Relaxed crystal structures

IrCuGe24Si32P6 (P1), relaxed in r2SCAN:
{"group": "P1", "cell": {"a": 10.329, "b": 11.593, "c": 12.869, "alpha": 113.4, "beta": 83.55, "gamma": 74.95}, "sites": [["Ir", "1a", 0.9872, 0.5175, 0.5104], ["Cu", "1a", 0.9987, 0.0005, -0.0003], ["Ge", "1a", 0.1995, 0.4057, 0.7509], ["Ge", "1a", 0.3301, 0.1519, 0.8734], ["Ge", "1a", 0.7144, 0.9005, 0.7525], ["Ge", "1a", 0.8175, 0.1217, 0.544], ["Ge", "1a", 0.4389, 0.3785, 0.6753], ["Ge", "1a", 0.9542, 0.8709, 0.6733], ["Ge", "1a", 0.3909, 0.2763, 0.1893], ["Ge", "1a", 0.6493, 0.2754, 0.934], ["Ge", "1a", 0.0272, 0.5157, 0.3236], ["Ge", "1a", 0.6321, 0.2354, 0.1069], ["Ge", "1a", 0.8859, 0.2444, 0.849], ["Ge", "1a", 0.4986, 0.5011, 0.9876], ["Ge", "1a", 0.1985, 0.9078, 0.2523], ["Ge", "1a", 0.3318, 0.6516, 0.3755], ["Ge", "1a", 0.7117, 0.3987, 0.2517], ["Ge", "1a", 0.8168, 0.6231, 0.0446], ["Ge", "1a", 0.4385, 0.8787, 0.1759], ["Ge", "1a", 0.9521, 0.3681, 0.1681], ["Ge", "1a", 0.3906, 0.7811, 0.6923], ["Ge", "1a", 0.6479, 0.7754, 0.4358], ["Ge", "1a", 0.0223, 0.0281, 0.8298], ["Ge", "1a", 0.6315, 0.7394, 0.6104], ["Ge", "1a", 0.8867, 0.7419, 0.356], ["Ge", "1a", 0.4995, 0.0013, 0.4866], ["Si", "1a", 0.9609, 0.8997, 0.4989], ["Si", "1a", 0.4491, 0.408, 0.5003], ["Si", "1a", 0.8304, 0.1576, 0.3698], ["Si", "1a", 0.581, 0.1555, 0.6262], ["Si", "1a", 0.5688, 0.1202, 0.7954], ["Si", "1a", 0.1878, 0.3769, 0.9265], ["Si", "1a", 0.6827, 0.3783, 0.4303], ["Si", "1a", 0.0702, 0.6331, 0.804], ["Si", "1a", 0.2642, 0.5316, 0.0665], ["Si", "1a", 0.8935, 0.2851, 0.6821], ["Si", "1a", 0.1384, 0.7906, 0.9451], ["Si", "1a", 0.5207, 0.5345, 0.8152], ["Si", "1a", 0.1269, 0.7466, 0.1068], ["Si", "1a", 0.2502, 0.4954, 0.2329], ["Si", "1a", 0.3706, 0.7488, 0.8659], ["Si", "1a", 0.7499, 0.5026, 0.7327], ["Si", "1a", 0.9587, 0.4001, 0.995], ["Si", "1a", 0.4525, 0.9063, 0.0002], ["Si", "1a", 0.8332, 0.6576, 0.8697], ["Si", "1a", 0.5808, 0.6555, 0.1266], ["Si", "1a", 0.5691, 0.6197, 0.2951], ["Si", "1a", 0.1888, 0.8768, 0.4266], ["Si", "1a", 0.6885, 0.8803, 0.9314], ["Si", "1a", 0.0653, 0.1359, 0.2998], ["Si", "1a", 0.2633, 0.0349, 0.5639], ["Si", "1a", 0.8956, 0.7814, 0.1854], ["Si", "1a", 0.1293, 0.302, 0.4406], ["Si", "1a", 0.5186, 0.0363, 0.3154], ["Si", "1a", 0.1235, 0.2522, 0.6033], ["Si", "1a", 0.2454, 0.9996, 0.7322], ["Si", "1a", 0.3668, 0.2515, 0.3653], ["Si", "1a", 0.7504, 0.0007, 0.2331], ["P", "1a", 0.0803, 0.1446, 0.1224], ["P", "1a", 0.3061, 0.1211, 0.0508], ["P", "1a", 0.7705, 0.5202, 0.5616], ["P", "1a", 0.0833, 0.646, 0.6297], ["P", "1a", 0.3114, 0.6248, 0.5539], ["P", "1a", 0.7784, 0.0215, 0.0626]]}
